Relaxed crystal structures

Zn3InBi3 (P-62m), relaxed in r2SCAN+rVV10:
{"group": "P-62m", "cell": {"a": 5.727, "c": 5.866}, "sites": [["Zn", "3f", 0.4907, 0, 0], ["In", "1a", 0, 0, 0], ["Bi", "3g", 0.3458, 0, 0.5]]}

Zn3InBi3 (C222), relaxed in r2SCAN+rVV10:
{"group": "C222", "cell": {"a": 19.746, "b": 6.366, "c": 6.532}, "sites": [["In", "2a", 0, 0, 0], ["In", "2c", 0.5, 0, 0.5], ["Zn", "4e", 0.348, 0, 0], ["Zn", "4f", 0.1791, 0, 0.5], ["Zn", "4f", 0.3152, 0, 0.5], ["Bi", "8l", 0.0926, 0.2386, 0.2652], ["Bi", "4k", 0.25, 0.25, 0.7949]]}

Zn3InBi3 (P3), relaxed in r2SCAN+rVV10:
{"group": "P3", "cell": {"a": 4.586, "c": 112.954}, "sites": [["Zn", "3d", 0.337, -0.0009, 0], ["Zn", "3d", 0.6678, 0.0001, 0.0205], ["Zn", "3d", 0.3334, -0.0001, 0.0408], ["Zn", "3d", 0.6666, -0.0001, 0.0611], ["Zn", "3d", 0.3335, 0, 0.0816], ["Zn", "3d", 0.6666, 0, 0.1021], ["Zn", "3d", 0.3334, 0, 0.1226], ["Zn", "3d", 0.6667, 0, 0.1429], ["Zn", "3d", 0.3332, -0.0001, 0.1633], ["Zn", "3d", 0.6672, -0.0001, 0.1838], ["Zn", "3d", 0.3362, 0.0001, 0.2049], ["Bi", "1a", 0, 0, 0.2302], ["Bi", "1b", "1/3", "2/3", 0.2444], ["Bi", "1c", "2/3", "1/3", 0.265], ["Bi", "1a", 0, 0, 0.2791], ["Bi", "1b", "1/3", "2/3", 0.2998], ["Bi", "1c", "2/3", "1/3", 0.3138], ["Bi", "1a", 0, 0, 0.3346], ["Bi", "1b", "1/3", "2/3", 0.3486], ["Bi", "1c", "2/3", "1/3", 0.3694], ["Bi", "1a", 0, 0, 0.3834], ["Bi", "1b", "1/3", "2/3", 0.4042], ["Bi", "1c", "2/3", "1/3", 0.4182], ["Bi", "1a", 0, 0, 0.439], ["Bi", "1b", "1/3", "2/3", 0.453], ["Bi", "1c", "2/3", "1/3", 0.4738], ["Bi", "1a", 0, 0, 0.4879], ["Bi", "1b", "1/3", "2/3", 0.5086], ["Bi", "1c", "2/3", "1/3", 0.5227], ["Bi", "1a", 0, 0, 0.5435], ["Bi", "1b", "1/3", "2/3", 0.5576], ["Bi", "1c", "2/3", "1/3", 0.5785], ["Bi", "1a", 0, 0, 0.5926], ["Bi", "1b", "1/3", "2/3", 0.6139], ["In", "1c", "2/3", "1/3", 0.6247], ["Bi", "1c", "2/3", "1/3", 0.6505], ["In", "1a", 0, 0, 0.6601], ["Bi", "1a", 0, 0, 0.6859], ["In", "1b", "1/3", "2/3", 0.6954], ["Bi", "1b", "1/3", "2/3", 0.7211], ["In", "1c", "2/3", "1/3", 0.7306], ["Bi", "1c", "2/3", "1/3", 0.7563], ["In", "1a", 0, 0, 0.7659], ["Bi", "1a", 0, 0, 0.7915], ["In", "1b", "1/3", "2/3", 0.801], ["Bi", "1b", "1/3", "2/3", 0.8267], ["In", "1c", "2/3", "1/3", 0.8362], ["Bi", "1c", "2/3", "1/3", 0.8618], ["In", "1a", 0, 0, 0.8714], ["Bi", "1a", 0, 0, 0.897], ["In", "1b", "1/3", "2/3", 0.9066], ["Bi", "1b", "1/3", "2/3", 0.9322], ["In", "1c", "2/3", "1/3", 0.9418], ["Bi", "1c", "2/3", "1/3", 0.9676], ["In", "1a", 0, 0, 0.9782]]}

Zn3InBi3 (P3m1), relaxed in r2SCAN+rVV10:
{"group": "P3m1", "cell": {"a": 4.566, "c": 11.575}, "sites": [["Bi", "1a", 0, 0, 0], ["Zn", "1b", "1/3", "2/3", 0.0929], ["Bi", "1b", "1/3", "2/3", 0.3243], ["In", "1c", "2/3", "1/3", 0.4177], ["Bi", "1c", "2/3", "1/3", 0.6698], ["Zn", "1a", 0, 0, 0.739], ["Zn", "1c", "2/3", "1/3", 0.9061]]}

ZnBi (Pbca), no spin, relaxed in r2SCAN+rVV10:
{"group": "Pbca", "cell": {"a": 6.408, "b": 7.945, "c": 8.308}, "sites": [["Zn", "8c", 0.4601, 0.0998, 0.8774], ["Bi", "8c", 0.1436, 0.0894, 0.1138]]}

Zn3InBi3 (P3), relaxed in r2SCAN+rVV10:
{"group": "P3", "cell": {"a": 4.584, "c": 113.406}, "sites": [["Zn", "1a", 0, 0, 0.0004], ["Zn", "1b", "1/3", "2/3", 0.001], ["Zn", "1c", "2/3", "1/3", 0.0008], ["Zn", "3d", 0.333, 0, 0.0213], ["Zn", "1a", 0, 0, 0.0414], ["Zn", "1b", "1/3", "2/3", 0.0417], ["Zn", "1c", "2/3", "1/3", 0.0416], ["Zn", "3d", 0.3335, 0.0002, 0.0619], ["Zn", "1a", 0, 0, 0.0822], ["Zn", "1b", "1/3", "2/3", 0.0824], ["Zn", "1c", "2/3", "1/3", 0.0824], ["Zn", "3d", 0.3334, 0.0001, 0.1028], ["Zn", "1a", 0, 0, 0.1232], ["Zn", "1b", "1/3", "2/3", 0.1232], ["Zn", "1c", "2/3", "1/3", 0.1232], ["Zn", "3d", 0.3331, 0.0001, 0.1434], ["Zn", "1a", 0, 0, 0.1638], ["Zn", "1b", "1/3", "2/3", 0.1635], ["Zn", "1c", "2/3", "1/3", 0.1636], ["Zn", "3d", 0.332, -0.0003, 0.1841], ["Zn", "1a", 0, 0, 0.2062], ["Zn", "1b", "1/3", "2/3", 0.2047], ["Zn", "1c", "2/3", "1/3", 0.2048], ["Bi", "1a", 0, 0, 0.2317], ["Bi", "1b", "1/3", "2/3", 0.2456], ["Bi", "1c", "2/3", "1/3", 0.2664], ["Bi", "1a", 0, 0, 0.2804], ["Bi", "1b", "1/3", "2/3", 0.301], ["Bi", "1c", "2/3", "1/3", 0.315], ["Bi", "1a", 0, 0, 0.3357], ["Bi", "1b", "1/3", "2/3", 0.3497], ["Bi", "1c", "2/3", "1/3", 0.3704], ["Bi", "1a", 0, 0, 0.3844], ["Bi", "1b", "1/3", "2/3", 0.4051], ["Bi", "1c", "2/3", "1/3", 0.4191], ["Bi", "1a", 0, 0, 0.4398], ["Bi", "1b", "1/3", "2/3", 0.4538], ["Bi", "1c", "2/3", "1/3", 0.4745], ["Bi", "1a", 0, 0, 0.4885], ["Bi", "1b", "1/3", "2/3", 0.5092], ["Bi", "1c", "2/3", "1/3", 0.5233], ["Bi", "1a", 0, 0, 0.544], ["Bi", "1b", "1/3", "2/3", 0.558], ["Bi", "1c", "2/3", "1/3", 0.5789], ["Bi", "1a", 0, 0, 0.593], ["Bi", "1b", "1/3", "2/3", 0.6141], ["In", "1c", "2/3", "1/3", 0.625], ["Bi", "1c", "2/3", "1/3", 0.6506], ["In", "1a", 0, 0, 0.6602], ["Bi", "1a", 0, 0, 0.6859], ["In", "1b", "1/3", "2/3", 0.6954], ["Bi", "1b", "1/3", "2/3", 0.721], ["In", "1c", "2/3", "1/3", 0.7305], ["Bi", "1c", "2/3", "1/3", 0.7561], ["In", "1a", 0, 0, 0.7656], ["Bi", "1a", 0, 0, 0.7911], ["In", "1b", "1/3", "2/3", 0.8006], ["Bi", "1b", "1/3", "2/3", 0.8262], ["In", "1c", "2/3", "1/3", 0.8357], ["Bi", "1c", "2/3", "1/3", 0.8612], ["In", "1a", 0, 0, 0.8708], ["Bi", "1a", 0, 0, 0.8963], ["In", "1b", "1/3", "2/3", 0.9058], ["Bi", "1b", "1/3", "2/3", 0.9313], ["In", "1c", "2/3", "1/3", 0.9409], ["Bi", "1c", "2/3", "1/3", 0.9664], ["In", "1a", 0, 0, 0.9766]]}

Zn3InBi3 (P-1), relaxed in r2SCAN+rVV10:
{"group": "P-1", "cell": {"a": 4.504, "b": 4.505, "c": 40.601, "alpha": 88.96, "beta": 87.43, "gamma": 59.97}, "sites": [["Zn", "2i", 0.0073, 0.1686, 0.472], ["Zn", "2i", 0.0282, 0.8364, 0.4104], ["Zn", "2i", 0.2962, 0.502, 0.5874], ["Zn", "2i", 0.3244, 0.1682, 0.5283], ["Zn", "2i", 0.343, 0.5001, 0.4687], ["Zn", "2i", 0.3666, 0.16, 0.4111], ["In", "2i", 0.2753, 0.1616, 0.7316], ["In", "2i", 0.3581, 0.5074, 0.349], ["Bi", "2i", 0.0389, 0.1729, 0.312], ["Bi", "2i", 0.0943, 0.17, 0.1767], ["Bi", "2i", 0.158, 0.168, 0.0201], ["Bi", "2i", 0.217, 0.1625, 0.881], ["Bi", "2i", 0.4101, 0.5059, 0.2177], ["Bi", "2i", 0.4672, 0.5013, 0.0786]]}
